Relaxed crystal structures

Ac3Cu2Ge4 (C2/m), relaxed in r2SCAN:
{"group": "C2/m", "cell": {"a": 11.757, "b": 4.341, "c": 8.688, "beta": 97.73}, "sites": [["Ac", "2a", 0, 0, 0], ["Ac", "4i", 0.3391, 0, 0.3341], ["Cu", "4i", 0.3906, 0, 0.7177], ["Ge", "4i", 0.0622, 0, 0.3846], ["Ge", "4i", 0.2843, 0, 0.9369]]}

Zr2Cu (I4/mmm), relaxed in r2SCAN:
{"group": "I4/mmm", "cell": {"a": 3.218, "c": 11.192}, "sites": [["Cu", "2a", 0, 0, 0], ["Zr", "4e", 0, 0, 0.3463]]}

LaCuGe2 (Cmcm), relaxed in r2SCAN:
{"group": "Cmcm", "cell": {"a": 4.398, "b": 17.166, "c": 4.268}, "sites": [["La", "4c", 0, 0.1068, 0.25], ["Cu", "4c", 0, 0.3211, 0.25], ["Ge", "4c", 0, 0.4603, 0.25], ["Ge", "4c", 0, 0.751, 0.25]]}

La2CuGe2 (C2/m), relaxed in r2SCAN:
{"group": "C2/m", "cell": {"a": 11.251, "b": 4.362, "c": 11.396, "beta": 121.64}, "sites": [["La", "4i", 1.0646, 0, 0.3533], ["La", "4i", 0.1987, 0, 0.0892], ["Cu", "4i", 0.2402, 0, 0.6875], ["Ge", "4i", 0.3716, 0, 0.41], ["Ge", "4i", 0.5073, 0, 0.1193]]}

Sc2CuGe2 (C2/m), relaxed in r2SCAN:
{"group": "C2/m", "cell": {"a": 10.051, "b": 4.05, "c": 9.656, "beta": 117.76}, "sites": [["Sc", "4i", 1.0029, 0, 0.3258], ["Sc", "4i", 0.1841, 0, 0.1009], ["Cu", "4i", 0.2829, 0, 0.647], ["Ge", "4i", 0.3564, 0, 0.4273], ["Ge", "4i", 0.4714, 0, 0.1165]]}

La3CuGe2 (Pnma), relaxed in r2SCAN:
{"group": "Pnma", "cell": {"a": 12.145, "b": 4.366, "c": 12.159}, "sites": [["La", "4c", 0.3765, 0.25, 0.4376], ["La", "4c", 0.0568, 0.25, 0.3749], ["La", "4c", 0.206, 0.25, 0.6926], ["Cu", "4c", 0.1295, 0.25, 0.1294], ["Ge", "4c", 0.471, 0.25, 0.6795], ["Ge", "4c", 0.3051, 0.25, 0.0055]]}

Zr14CoNi2Cu17 (P1), relaxed in r2SCAN:
{"group": "P1", "cell": {"a": 7.832, "b": 7.772, "c": 9.354, "alpha": 90.34, "beta": 90.5, "gamma": 72.33}, "sites": [["Zr", "1a", 0, 0, 0], ["Zr", "1a", 0.5011, 0.5065, 0.4987], ["Zr", "1a", 0.3223, 0.2931, -0.0006], ["Zr", "1a", 0.201, 0.1719, 0.4886], ["Zr", "1a", 0.698, 0.6871, -0.0026], ["Zr", "1a", 0.8123, 0.8019, 0.4951], ["Zr", "1a", 1.0016, 0.4893, 0.2449], ["Zr", "1a", 0.5217, 0.9816, 0.7464], ["Zr", "1a", 0.0245, 0.4775, 0.744], ["Zr", "1a", 0.4933, 0.0044, 0.2471], ["Zr", "1a", 0.6988, 0.297, 0.1868], ["Zr", "1a", 0.8179, 0.1837, 0.6888], ["Zr", "1a", 0.1972, 0.8114, 0.2984], ["Zr", "1a", 0.3166, 0.6842, 0.8059], ["Cu", "1a", 0.8985, 0.0974, 0.3958], ["Cu", "1a", 0.6131, 0.3854, 0.8953], ["Cu", "1a", 0.4042, 0.5961, 0.098], ["Cu", "1a", 0.114, 0.8816, 0.5964], ["Co", "1a", 0.1435, 0.1456, 0.2061], ["Cu", "1a", 0.3808, 0.3325, 0.6994], ["Cu", "1a", 0.349, 0.3683, 0.2928], ["Cu", "1a", 0.1695, 0.115, 0.7909], ["Cu", "1a", 0.8838, 0.8293, 0.7913], ["Cu", "1a", 0.6371, 0.6507, 0.2907], ["Cu", "1a", 0.6735, 0.6173, 0.7051], ["Cu", "1a", 0.846, 0.8596, 0.2021], ["Cu", "1a", 0.0672, 0.6413, 0.0051], ["Ni", "1a", 0.4569, 0.8484, 0.5048], ["Cu", "1a", 0.856, 0.4341, 0.4889], ["Ni", "1a", 0.6518, 0.0468, 0.9938], ["Cu", "1a", 0.9508, 0.3466, 0.9855], ["Cu", "1a", 0.5657, 0.1481, 0.4887], ["Cu", "1a", 0.1548, 0.5484, 0.501], ["Cu", "1a", 0.3552, 0.9319, 0.0039]]}

Zr13Ni3Cu17Al (P1), relaxed in r2SCAN:
{"group": "P1", "cell": {"a": 7.753, "b": 7.713, "c": 9.308, "alpha": 90.39, "beta": 90.51, "gamma": 73.47}, "sites": [["Zr", "1a", 0, 0, 0], ["Al", "1a", 0.5047, 0.506, 0.4943], ["Zr", "1a", 0.3261, 0.2975, 0.9933], ["Zr", "1a", 0.2058, 0.1797, 0.4874], ["Zr", "1a", 0.6973, 0.6862, 0.9932], ["Zr", "1a", 0.8078, 0.7979, 0.4919], ["Zr", "1a", 0.0024, 0.4948, 0.243], ["Zr", "1a", 0.5222, 0.9832, 0.7422], ["Zr", "1a", 0.022, 0.4783, 0.7411], ["Zr", "1a", 0.4967, 0.0042, 0.241], ["Zr", "1a", 0.696, 0.3033, 0.1926], ["Zr", "1a", 0.8128, 0.1905, 0.683], ["Zr", "1a", 0.2099, 0.7991, 0.3044], ["Zr", "1a", 0.3197, 0.6838, 0.7887], ["Cu", "1a", 0.9111, 0.0888, 0.3854], ["Cu", "1a", 0.6202, 0.3823, 0.8966], ["Cu", "1a", 0.3993, 0.6028, 0.0881], ["Cu", "1a", 0.1038, 0.8944, 0.5953], ["Ni", "1a", 0.1514, 0.1531, 0.1994], ["Cu", "1a", 0.3947, 0.3383, 0.6891], ["Cu", "1a", 0.3533, 0.3827, 0.2949], ["Cu", "1a", 0.1678, 0.1173, 0.7872], ["Cu", "1a", 0.883, 0.8314, 0.7863], ["Cu", "1a", 0.6227, 0.6491, 0.2927], ["Cu", "1a", 0.6673, 0.6066, 0.6945], ["Cu", "1a", 0.8491, 0.8574, 0.2009], ["Cu", "1a", 0.0671, 0.6423, -0.0011], ["Ni", "1a", 0.4455, 0.8388, 0.5067], ["Cu", "1a", 0.839, 0.4255, 0.4767], ["Ni", "1a", 0.6503, 0.0463, 0.9916], ["Cu", "1a", 0.9545, 0.347, 0.9861], ["Cu", "1a", 0.5757, 0.165, 0.4756], ["Cu", "1a", 0.1724, 0.5589, 0.5068], ["Cu", "1a", 0.3549, 0.9337, -0.0028]]}

Sc2Zr12Ni10Cu41 (P-6), relaxed in r2SCAN:
{"group": "P-6", "cell": {"a": 11.085, "c": 8.234}, "sites": [["Sc", "2g", 0, 0, 0.3135], ["Zr", "3j", 0.3844, 0.1146, 0], ["Zr", "3j", 0.6018, 0.8828, 0], ["Zr", "3k", 0.131, 0.4572, 0.5], ["Zr", "3k", 0.8542, 0.5237, 0.5], ["Ni", "1c", "1/3", "2/3", 0], ["Cu", "1e", "2/3", "1/3", 0], ["Cu", "2h", "1/3", "2/3", 0.2945], ["Cu", "2i", "2/3", "1/3", 0.2865], ["Cu", "3k", 0.2371, 0.0605, 0.5], ["Ni", "3k", 0.7572, 0.9378, 0.5], ["Cu", "6l", 0.2708, 0.1965, 0.2485], ["Cu", "6l", 0.7402, 0.8139, 0.2352], ["Cu", "6l", 0.1158, 0.4912, 0.1537], ["Cu", "6l", 0.8853, 0.5017, 0.1527], ["Ni", "6l", 0.4352, 0.1043, 0.3295], ["Cu", "6l", 0.5594, 0.8961, 0.3312], ["Cu", "3j", 0.1297, 0.1214, 0]]}

Pa14Ni8Cu42Al (P-6), relaxed in r2SCAN:
{"group": "P-6", "cell": {"a": 11.522, "c": 8.394}, "sites": [["Pa", "2g", 0, 0, 0.3073], ["Pa", "3j", 0.3784, 0.1135, 0], ["Pa", "3j", 0.6102, 0.8914, 0], ["Pa", "3k", 0.1326, 0.4683, 0.5], ["Pa", "3k", 0.8535, 0.5231, 0.5], ["Al", "1c", "1/3", "2/3", 0], ["Cu", "1e", "2/3", "1/3", 0], ["Ni", "2h", "1/3", "2/3", 0.3005], ["Cu", "2i", "2/3", "1/3", 0.2786], ["Cu", "3k", 0.2403, 0.0626, 0.5], ["Cu", "3k", 0.7571, 0.9375, 0.5], ["Cu", "6l", 0.2711, 0.2007, 0.2459], ["Cu", "6l", 0.7317, 0.805, 0.243], ["Cu", "6l", 0.1175, 0.4967, 0.1553], ["Cu", "6l", 0.8866, 0.4985, 0.1536], ["Ni", "6l", 0.4366, 0.1097, 0.3297], ["Cu", "6l", 0.5625, 0.8905, 0.329], ["Cu", "3j", 0.1096, 0.1304, 0]]}

Pa14Ni8Cu42Al (P-6), relaxed in r2SCAN:
{"group": "P-6", "cell": {"a": 11.448, "c": 8.525}, "sites": [["Pa", "2g", 0, 0, 0.2859], ["Pa", "3j", 0.3978, 0.1193, 0], ["Pa", "3j", 0.6487, 0.8979, 0], ["Pa", "3k", 0.1548, 0.4845, 0.5], ["Pa", "3k", 0.8436, 0.5197, 0.5], ["Al", "1c", "1/3", "2/3", 0], ["Ni", "1e", "2/3", "1/3", 0], ["Ni", "2h", "1/3", "2/3", 0.2912], ["Ni", "2i", "2/3", "1/3", 0.2867], ["Cu", "3k", 0.2408, 0.0569, 0.5], ["Cu", "3k", 0.7608, 0.9429, 0.5], ["Cu", "6l", 0.2744, 0.1892, 0.2494], ["Cu", "6l", 0.7271, 0.7974, 0.2492], ["Cu", "6l", 0.1187, 0.5045, 0.1507], ["Cu", "6l", 0.8867, 0.5055, 0.1531], ["Cu", "6l", 0.4373, 0.0949, 0.3291], ["Cu", "6l", 0.5718, 0.9014, 0.3212], ["Ni", "3j", 0.1433, 0.0367, 0]]}
